Relaxed structures: amorphous As31Se59Te10

A learned potential made each cell by melting and quenching, and DFT then relaxed it at 0 K.

A cell of the glass, with its volume free (As30Se58Te10), relaxed in r2SCAN+rVV10:
98
Lattice="14.3054 0 0 0 14.3054 0 0 0 14.3054" pbc="T T T"
Se 9.309 5.025 0.214
Se 2.95 4.923 0.261
As 4.732 10.192 0.479
Se 13.359 10.558 0.501
Se 2.415 11.045 0.535
As 11.119 9.66 0.686
As 0.41 14.03 0.849
Se 4.178 7.935 1.048
Se 11.444 2.513 1.135
As 0.635 5.237 1.218
As 11.381 4.909 1.425
Se 5.95 0.432 1.675
Se 0.301 7.578 1.669
Se 1.327 1.659 1.867
As 8.236 13.939 1.983
Se 6.769 4.372 2.154
Se 7.83 11.531 2.26
Se 12.811 13.815 2.422
Se 8.009 7.53 2.522
As 2.712 11.89 2.806
Se 11.483 8.573 2.858
Se 4.761 3.613 3.172
As 13.697 1.449 3.545
Se 4.489 10.379 3.547
As 5.771 1.511 3.821
As 9.349 8.992 3.878
Se 8.169 4.011 3.996
As 6.201 12.045 3.975
Te 10.827 4.709 4.052
Te 0.89 10.465 4.064
Se 13.517 4.757 4.249
Se 6.352 7.625 4.176
Se 8.435 0.197 4.335
Se 3.774 0.456 4.571
Se 10.164 12.94 4.842
Se 2.305 6.745 4.901
Se 0.375 14.083 5.024
Te 14.178 6.916 5.543
Se 11.62 1.807 5.707
Se 9.867 7.372 5.724
As 2.812 4.495 5.883
Se 7.225 10.977 5.907
Te 7.594 6.346 6.096
Te 1.882 11.537 6.434
Se 0.968 1.33 6.74
Se 4.521 8.757 6.73
As 10.817 14.213 6.793
Te 4.054 1.356 7.009
Se 12.648 12.594 7.125
Se 6.588 1.749 7.216
Se 4.807 5.014 7.162
As 5.927 12.418 7.388
Se 1.219 4.701 7.696
Se 0.77 9.663 7.858
Te 11.836 3.648 8.054
As 6.534 8.972 8.073
As 3.819 6.983 8.222
Se 9.942 9.573 8.219
Se 7.524 14.063 8.17
Se 9.359 3.99 8.56
As 0.688 0.105 8.827
Se 12.587 7.373 8.893
As 9.716 11.736 9.195
As 2.493 3.323 9.25
Se 6.169 11.049 9.34
As 12.146 11.978 9.366
Se 2.918 13.509 9.476
Se 5.661 7.358 9.729
Te 2.369 9.553 9.839
Se 12.833 5.309 9.934
Se 0.592 2.151 10.148
As 9.239 2.164 10.197
As 10.88 8.501 10.199
Se 11.99 14.224 10.34
Se 9.303 6.734 10.608
Se 2.685 5.056 10.933
As 5.991 0.723 11.228
Se 7.241 2.792 11.435
Se 1.009 10.83 11.528
As 1.579 13.201 11.459
Se 9.664 11.23 11.57
Se 10.861 2.925 11.843
As 9.081 13.559 11.921
Se 4.845 9.676 12.407
Se 4.19 1.638 12.522
Te 8.156 8.103 12.513
As 12.531 13.345 12.522
As 1.746 3.849 12.783
Se 6.928 13.457 12.928
As 4.301 7.384 12.991
Se 6.546 6.273 13.144
Se 13.738 0.945 13.309
Se 13.998 5.134 13.28
Se 11.705 7.831 13.536
Te 3.337 13.667 13.454
As 14.08 8.442 13.786
As 9.583 2.641 13.889
Se 10.496 13.783 13.857

A cell of the glass, with its volume free (As32Se60Te10), relaxed in r2SCAN+rVV10:
102
Lattice="14.4801 0 0 0 14.4801 0 0 0 14.4801" pbc="T T T"
Se 8.943 3.087 0.243
Se 11.597 10.913 0.169
As 12.215 7.621 0.385
As 3.912 7.755 0.355
Se 13.969 10.798 0.412
Se 14.422 1.43 0.544
As 9.055 13.292 0.613
Se 3.902 12.966 0.753
Se 7.069 0.131 0.97
Se 12.705 0.016 1.198
Se 0.999 7.114 1.242
Se 13.545 5.786 1.288
As 9.877 4.963 1.486
Se 8.737 9.4 1.971
Se 7.77 5.934 2.097
As 8.062 1.939 2.201
Te 4.292 10.867 2.225
Se 0.072 11.924 2.437
Se 5.937 3.025 2.458
As 2.534 1.201 2.611
Te 2.492 3.875 2.679
Se 9.235 12.77 3.029
As 11.585 1.081 3.115
Se 13.067 3.012 3.148
As 10.451 10.658 3.191
Se 11.044 7.047 3.451
As 8.707 7.577 3.594
As 6.563 10.911 3.62
Se 1.28 10.349 3.675
Se 4.402 0.232 3.833
As 0.178 6.988 4.348
Se 5.551 8.791 4.311
Se 1.045 0.598 4.388
Se 12.3 14 4.835
As 6.164 3.127 4.913
Se 8.632 3.393 4.973
As 11.973 3.999 5.114
Se 14.13 9.234 5.097
Te 2.687 4.302 5.422
Se 2.401 6.841 5.371
Se 9.691 10.093 5.484
As 2.857 13.903 5.515
Se 5.902 5.412 5.677
Se 5.73 11.961 5.778
As 8.326 5.623 5.865
Te 11.283 8.058 6.02
Se 13.52 5.693 6.066
As 4.328 10.044 6.061
As 10.997 0.926 6.295
Se 12.869 2.454 6.738
Se 8.987 13.029 6.933
Te 3.498 1.25 7.34
Te 6.861 0.018 7.578
Se 0.436 13.818 7.99
Se 7.937 2.197 8.083
Se 5.085 9.137 8.196
Se 10.749 13.941 8.21
As 10.802 5.318 8.264
Se 8.39 5.365 8.264
Se 12.107 8.816 8.586
Se 8.57 8.953 8.589
Se 1.005 10.077 8.579
Se 3.859 12.507 8.834
As 6.852 10.627 8.929
Se 2.966 6.395 8.95
Se 11.339 3.175 9.306
As 10.404 10.325 9.294
As 2.388 14.354 9.321
As 14.11 11.919 9.352
Se 0.532 3.446 9.659
Te 0.6 5.986 9.785
As 2.708 10.803 10.146
Se 4.441 3.496 10.313
Se 11.342 6.454 10.314
Se 12.844 0.538 10.428
As 8.615 1.847 10.449
Se 6.027 6.745 10.937
As 3.849 5.733 11.112
Se 6.394 10.054 11.244
Se 1.093 12.267 11.257
Se 6.599 0.917 11.439
Se 8.486 4.081 11.352
As 10.91 4.255 11.404
Se 10.407 9.703 11.647
As 0.68 2.192 11.732
Se 9.869 13.13 11.865
Te 11.275 0.869 12.336
As 5.591 2.906 12.31
As 11.684 11.618 12.286
As 6.675 12.223 12.288
Se 13.421 7.968 12.748
Se 2.641 8.463 12.859
Te 4.157 11.805 13.006
Te 13.264 3.131 13.314
As 6.728 6.548 13.275
As 0.976 6.763 13.316
Se 2.195 3.287 13.376
Se 3.85 1.643 13.513
Se 10.409 6.258 13.96
Se 4.784 5.526 14.254
Se 6.054 8.662 14.308
Se 7.683 11.421 14.354

A cell of the glass, with its volume free (As30Se58Te10), relaxed in r2SCAN+rVV10:
98
Lattice="14.39 0 0 0 14.39 0 0 0 14.39" pbc="T T T"
Se 9.663 6.645 0.175
Se 6.037 2.706 0.327
Se 0.426 3.858 0.338
Se 3.812 7.155 0.32
As 12.691 5.034 0.442
Te 12.563 11.716 0.435
Te 0.87 8.378 0.651
Se 2.019 11.254 0.753
Se 3.103 13.44 0.902
Se 11.198 3.253 1.121
Se 7.386 13.349 1.27
Se 5.764 10.477 1.504
Te 12.665 8.564 1.627
As 5.758 4.567 1.876
Se 8.293 1.102 1.962
As 8.34 7.058 2.175
As 3.463 9.978 2.201
As 2.82 2.414 2.359
Se 1.354 4.331 2.49
Se 12.961 6.144 2.548
As 11.632 13.066 2.482
Se 7.99 4.739 2.924
Se 13.944 13.56 2.919
Se 10.117 7.978 3.613
Se 4.654 3.353 3.686
As 14.024 1.415 3.857
Se 5.279 7.337 3.965
Te 9.183 10.389 3.997
Se 3.783 11.39 4.128
Se 11.5 11.381 4.246
Se 1.979 1.135 4.288
As 7.688 1.176 4.316
Se 5.844 14.002 4.425
Se 9.45 13.949 4.703
As 0.98 9.019 4.834
Se 1.572 11.341 4.92
Se 10.902 2.797 4.957
Te 3.322 6.175 5.087
Se 10.234 5.001 5.304
As 7.062 7.211 5.655
As 12.391 6.229 5.826
Se 13.89 4.402 5.859
Se 13.422 0.718 6.121
Se 13.468 9.597 6.22
Se 2.488 8.159 6.481
Te 6.234 4.932 6.701
As 12.377 2.729 6.857
As 5.917 14.121 6.87
Se 9.364 13.908 7.048
Se 6.341 8.846 7.262
Se 4.128 12.586 7.287
Se 7.556 12.474 7.482
Se 2.884 1.683 7.556
Se 10.423 10.036 7.555
As 9.796 7.723 7.731
Te 8.645 4.305 7.956
Se 11.906 6.594 8.182
As 14.207 9.021 8.458
As 3.12 5.373 8.613
As 4.883 2.463 8.751
Se 1.642 10.654 8.906
As 3.04 14.058 8.88
Se 0.752 5.316 9.007
As 6.011 7.57 9.317
Te 12.08 10.273 9.502
Se 13.59 0.715 9.593
Se 10.18 1.777 9.643
Se 3.573 7.5 9.657
Se 4.97 0.487 10.128
Se 7.229 3.709 10.132
Se 9.194 7.442 10.12
Se 3.797 3.896 10.413
Se 6.029 9.685 10.496
As 0.904 12.058 10.71
Te 8.632 9.707 10.97
As 0.821 1.766 11.061
As 11.825 0.938 11.195
Se 11.221 13 11.294
As 0.789 5.339 11.408
As 8.865 2.588 11.473
Se 3.092 12.09 11.731
Se 13.651 3.5 11.8
Se 13.537 7.056 11.793
Se 7.916 13.186 11.937
Se 10.269 4.449 12.103
Se 13.966 10.501 12.084
As 0.932 8.556 12.395
Se 6.368 6.179 12.497
As 4.003 5.801 12.644
Se 0.584 0.33 12.986
As 2.955 14.19 13.028
As 9.881 13.248 13.292
Se 5.743 10.059 13.56
Se 6.277 13.688 13.674
Te 3.759 3.347 13.791
Se 10.279 10.946 13.98
As 9.339 4.262 14.342
As 6.11 7.786 14.326

A cell of the glass, with its volume free (As32Se60Te10), relaxed in r2SCAN+rVV10:
102
Lattice="14.5352 0 0 0 14.5352 0 0 0 14.5352" pbc="T T T"
Se 7.765 6.3 0.114
As 6.297 11.433 0.079
Se 10.731 3.96 0.38
Se 13.648 12.572 0.413
Se 7.555 2.043 0.754
Se 10.289 13.979 0.925
Se 3.309 3.175 1.046
Se 11.411 9.412 1.147
As 7.928 14.241 1.184
Se 2.173 0.068 1.319
As 9.815 5.972 1.407
Te 13.819 10.204 1.45
As 4.511 14.207 1.605
As 9.552 2.592 1.995
As 0.378 4.695 2.24
Te 4.263 5.391 2.164
Te 9.795 10.861 2.513
Se 14.167 2.415 2.746
As 2.675 9.133 2.801
As 1.792 12.759 2.934
As 6.549 9.149 3.021
Se 8.851 4.607 3.138
Se 0.899 7.605 3.086
Se 4.18 12.333 3.145
Se 12.943 5.627 3.318
As 12.119 3.373 3.59
Se 7.829 13.949 3.586
Se 4.605 7.957 3.873
Se 8.113 7.562 3.975
Te 5.174 2.11 4.204
Se 2.698 2.446 4.335
Te 2.527 5.092 4.34
Se 13.064 12.331 4.266
As 9.808 0.154 4.766
As 9.232 9.581 4.802
Se 1.966 10.352 4.787
Se 7.04 10.618 4.916
Se 12.621 9.064 5.03
Se 1.774 13.979 5.015
As 13.904 14.45 4.979
Se 8.781 2.228 5.468
As 0.414 8.71 5.693
Se 12.526 2.974 5.974
As 12.619 11.092 6.365
Se 10.099 5.601 6.488
Se 9.55 13.117 6.609
Se 5.834 14.014 6.605
As 5.701 1.894 6.832
Se 6.386 5.636 6.928
As 10.387 3.298 7.023
Se 3.144 7.627 6.984
As 6.032 8.058 7.219
Se 0.858 4.303 7.342
Se 13.798 13.986 7.325
Te 3.428 4.889 7.44
Se 0.15 10.567 7.424
Se 3.488 2.185 7.702
Se 8.436 8.247 8.027
As 11.833 0.615 8.077
As 7.69 13.839 8.114
Se 14.304 6.166 8.216
Se 3.806 11.324 8.244
As 8.459 5.865 8.26
As 3.194 13.641 8.676
Se 7.535 11.548 8.779
As 3.009 8.318 9.294
Se 12.874 2.388 9.423
Se 5.426 8.424 9.555
Se 11.722 13.608 9.949
Se 1.116 13.674 10.008
As 5.4 11.487 10.065
Se 7.709 2.58 10.245
As 5.576 3.728 10.389
Se 2.823 6.142 10.426
Se 4.872 13.895 10.375
As 0.387 6.032 10.584
Se 14.497 8.392 10.73
Se 10.373 4.691 10.793
Te 11.209 8.557 11.033
Se 6.699 5.746 11.151
As 12.726 0.874 11.268
Se 8.659 8.473 11.45
Se 2.591 10.881 11.684
As 8.349 4.153 12.01
As 1.693 13.047 12.24
Se 1.819 2.335 12.33
Te 11.695 6.2 12.349
Se 8 13.928 12.398
Se 10.695 1.553 12.463
Se 5.09 2.672 12.542
Se 7.588 11.62 12.525
Se 13.865 12.455 12.614
As 10.317 13.786 13.02
Se 14.348 8.707 13.16
As 3.238 4.01 13.319
Te 14.065 2.787 13.459
Se 1.939 8.083 13.905
Se 5.073 9.42 13.948
Te 8.466 8.652 13.99
As 2.861 10.355 14.012
Se 4.694 13.083 13.977
Se 14.435 5.106 14.322

A cell of the glass, with its volume free (As30Se58Te10), relaxed in r2SCAN+rVV10:
98
Lattice="14.2001 0 0 0 14.2001 0 0 0 14.2001" pbc="T T T"
Se 4.285 1.001 0.249
As 12.603 2.439 0.198
As 3.951 3.451 0.228
Te 9.138 12.233 0.17
Te 4.532 6.908 0.763
Se 13.598 7.553 0.826
As 14.061 12.545 0.778
Se 10.437 4.657 0.902
As 6.547 8.678 1.025
As 8.823 6.417 1.116
Se 0.384 1.615 1.368
As 10.776 13.875 1.378
Se 6.321 3.407 1.632
Se 5.476 10.707 1.731
Se 9.134 1.401 1.804
Se 13.954 5.399 1.778
Se 2.016 12.272 1.845
Se 9.176 10.616 2.172
Se 7.012 5.451 2.542
Se 11.415 10.272 2.722
As 11.794 5.084 2.851
Se 2.736 3.643 2.976
Se 2.345 8.941 3.245
Se 12.247 2.758 3.432
Se 9.97 2.325 3.838
As 4.812 3.18 3.763
As 4.599 9.657 3.753
Se 4.901 0.774 3.853
As 1.574 11.137 3.944
Se 7.884 12.963 4.437
As 7.186 1.059 4.55
Se 9.296 6.862 4.583
Se 12.677 7.758 4.758
Se 3.778 11.682 4.803
Se 11.296 13.567 4.941
Se 13.577 14.174 4.852
As 11.741 11.201 5.002
Te 0.277 6.004 5.067
Se 5.248 6.896 5.364
Te 7.398 8.236 5.722
Se 9.732 10.448 6.084
As 7.338 3.959 6.211
As 10.948 6.947 6.348
Se 2.239 0.239 6.388
Se 11.286 4.564 6.523
Se 1.477 9.196 6.663
As 8.402 12.401 6.746
As 5.117 4.982 6.844
Se 6.923 1.669 6.881
Se 0.505 3.006 6.967
As 0.023 0.627 7.2
Se 6.455 11.142 7.258
Se 0.213 6.29 7.619
As 3.613 9.586 7.747
Te 13.096 11.742 7.989
As 13.116 4.333 8.186
Se 8.271 4.83 8.298
As 3.374 0.185 8.59
Se 10.22 0.682 8.737
Se 6.13 5.876 8.839
As 0.56 9.901 8.78
Se 4.388 2.482 8.918
Se 3.494 7.609 9.186
Se 2.589 11.196 9.265
Se 6.984 13.992 9.674
Se 9.258 11.254 9.859
Se 1.572 0.406 10.019
Se 11.574 8.81 9.986
Te 5.779 11.744 10.007
Se 11.677 1.887 10.11
Se 1.873 4.921 10.262
Se 12.858 12.342 10.436
As 9.227 13.561 10.544
Se 10.642 5.525 10.698
Te 7.847 2.906 10.789
As 3.173 2.938 10.913
Te 5.307 8.381 11.002
Se 13.392 7.898 11.205
As 11.148 10.781 11.303
As 10.308 3.327 11.639
As 8.99 7.11 11.79
As 5.422 0.585 12.205
Se 4.892 4.062 12.224
As 0.917 10.654 12.32
Se 13.773 3.266 12.403
Te 1.457 5.933 12.527
Se 5.326 12.441 12.611
Se 7.595 1.379 12.943
As 3.403 7.932 12.866
Se 1.068 13.015 12.931
As 12.304 6.644 13.078
Se 7.132 9.383 13.06
Te 1.716 1.927 13.34
Se 7.81 5.604 13.286
Se 11.622 0.422 13.429
Se 10.461 8.151 13.424
Se 2.692 9.95 13.847
Se 13.294 10.441 13.906

A cell of the glass, with its volume free (As32Se60Te10), relaxed in r2SCAN+rVV10:
102
Lattice="14.5773 0 0 0 14.5773 0 0 0 14.5773" pbc="T T T"
As 5.336 8.11 0.082
Se 5.913 10.441 0.16
Se 3.333 13.104 0.291
Se 11.274 3.784 0.378
As 9.318 5.277 0.605
Se 1.963 9.226 0.833
Te 12.768 0.522 0.942
As 0.106 10.791 0.867
Se 5.423 1.606 0.962
As 8.685 8.672 0.951
As 1.817 3.515 1.076
As 9.865 2.037 1.332
As 6.347 13.994 1.453
Se 10.462 7.142 1.661
Se 11.714 12.847 1.66
Se 6.889 7.234 1.756
Se 13.131 9.273 1.906
Se 0.464 5.302 2.019
As 1.792 13.937 1.985
Se 8.41 3.801 2.286
Se 8.955 10.447 2.595
Se 0.764 11.964 2.889
Se 8.134 0.004 2.983
Se 3.54 7.066 3.201
As 2.27 9.135 3.187
Se 5.337 11.437 3.6
As 11.945 4.236 3.783
Se 12.41 12.989 3.928
Se 3.179 14.352 3.92
Se 3.259 3.679 3.958
As 1.772 5.641 4.007
Te 14.343 8.39 3.986
Se 13.932 2.982 4.352
As 9.31 9.068 4.537
Se 10.556 2.439 4.692
As 3.33 12.108 4.794
Se 5.713 9.478 4.854
As 10.309 12.369 4.969
Te 7.336 14.164 5.38
Se 8.526 6.078 5.481
Se 11.761 5.784 5.708
As 12.534 1.601 5.803
Se 11.046 10.21 5.793
Se 7.659 10.044 6.023
Te 6.033 5.967 6.06
Se 7.097 1.913 6.336
As 3.422 3.663 6.357
Se 0.526 11.119 6.455
Se 4.712 1.64 6.592
Se 14.206 13.273 6.616
Se 1.743 1.984 6.852
As 9.958 4.736 6.905
Se 3.953 12.766 7.039
Se 10.487 13.689 7.002
As 0.735 7.382 7.301
Se 3.193 7.441 7.42
Se 12.443 2.865 7.896
As 2.446 11.089 8.028
As 12.359 12.57 8.022
Se 0.642 5.4 8.592
Se 9.906 6.55 8.56
As 13.886 1.139 8.705
Se 7.21 12.666 8.734
Te 6.169 6.34 8.772
Se 0.149 9.044 8.987
Se 6.523 3.803 9.086
As 5.865 10.681 9.128
Te 2.709 1.852 9.241
As 3.065 5.775 9.156
As 9.208 11.363 9.299
Se 1.873 12.671 9.726
Se 7.855 9.386 9.769
Se 12.277 14.264 9.809
Te 11.919 6.099 10.03
Se 11.464 9.582 10.419
Se 0.434 2.313 10.456
As 14.537 11.746 10.903
As 9.518 3.473 11.03
As 0.463 7.859 11.06
Se 2.882 7.205 11.166
Se 6.073 1.236 11.448
As 5.782 3.649 11.362
Se 4.984 11.011 11.353
Se 9.422 12.448 11.431
Se 3.89 0.608 11.941
Se 9.635 1.252 11.98
As 11.575 11.442 12.03
Se 11.417 4.48 12.126
Se 0.678 9.888 12.343
Se 7.81 4.483 12.416
Te 1.513 4.872 12.402
Te 11.26 7.878 12.352
As 6.949 10.18 12.488
Se 6.616 7.766 12.603
Se 0.411 13.344 12.669
Te 12.68 14.549 12.849
Se 0.348 2.911 13.896
Se 11.135 10.125 13.95
As 8.264 1.609 13.955
Se 3.368 4.709 14.175
Se 7.997 13.796 14.268
As 3.432 0.891 14.374
